Relaxed point defects in TaGe2 (P6222)

Each is one defect in a periodic cell, named by the atoms that it adds and removes. Nearby atoms may have rearranged, and its site needn't be the most stable one. Unless it was free, the lattice is the bulk crystal's, which may come from another functional.

Al in place of one Ta atom (AlGe48Ta23), relaxed in r2SCAN:
72
Lattice="4.9704 8.609 0 4.9704 -8.609 0 0 0 -13.488" pbc="T T T"
Ge 4.96 -7.186 -13.478
Ge 4.98 -1.423 -13.478
Ta 4.97 4.304 -13.484
Ge 3.705 -5.012 -11.239
Ge 6.236 -3.597 -11.239
Ta 3.71 -2.143 -11.234
Ge 1.258 -0.722 -11.228
Ge 6.197 -0.712 -11.231
Ge 3.712 0.722 -11.228
Ge 8.714 0.712 -11.231
Ta 1.26 2.143 -11.234
Ta 6.2 2.148 -11.238
Ge 3.706 3.609 -11.228
Ge 6.235 5 -11.228
Ta 3.741 6.461 -11.238
Ge 6.234 -5.013 -8.993
Ge 3.707 -3.596 -8.993
Ta 6.216 -2.151 -8.988
Ge 3.753 -0.704 -8.988
Ge 8.726 -0.706 -8.989
Ge 1.218 0.704 -8.988
Ge 6.185 0.706 -8.989
Ta 3.732 2.162 -8.976
Ta 8.695 2.151 -8.988
Ge 6.232 3.593 -8.988
Ge 3.709 5.016 -8.988
Ta 6.208 6.447 -8.976
Ge 4.971 -7.2 -6.75
Ta 4.97 -4.304 -6.749
Ge 2.485 -2.902 -6.744
Ge 7.456 -2.899 -6.744
Ge 4.97 -1.409 -6.75
Ta 2.485 0 -6.744
Ta 7.456 0 -6.744
Ge 4.97 1.409 -6.738
Ge 2.485 2.902 -6.744
Ge 7.456 2.899 -6.744
Ta 4.97 4.304 -6.739
Ge 4.971 7.2 -6.738
Ta 6.208 -6.447 -4.512
Ge 3.709 -5.016 -4.5
Ge 6.232 -3.593 -4.5
Ta 3.732 -2.162 -4.512
Ta 8.695 -2.151 -4.5
Ge 1.218 -0.704 -4.5
Ge 6.185 -0.706 -4.499
Ge 3.753 0.704 -4.5
Ge 8.726 0.706 -4.499
Ta 6.216 2.151 -4.5
Ge 3.707 3.596 -4.495
Ge 6.234 5.013 -4.495
Ge 6.235 -5 -2.26
Ge 3.706 -3.609 -2.26
Ta 1.26 -2.143 -2.254
Ge 3.712 -0.722 -2.26
Ge 8.714 -0.712 -2.257
Ge 1.258 0.722 -2.26
Ge 6.197 0.712 -2.257
Ta 3.71 2.143 -2.254
Ta 3.741 -6.461 -2.25
Ta 6.2 -2.148 -2.25
Ge 6.236 3.597 -2.249
Ge 3.705 5.012 -2.249
Ta 4.97 -4.304 -0.004
Ge 2.485 -2.944 0
Ge 7.456 -2.894 0
Al 2.485 0 0
Ta 7.456 0 0
Ge 4.98 1.423 -0.01
Ge 2.485 2.944 0
Ge 7.456 2.894 0
Ge 4.96 7.186 -0.01
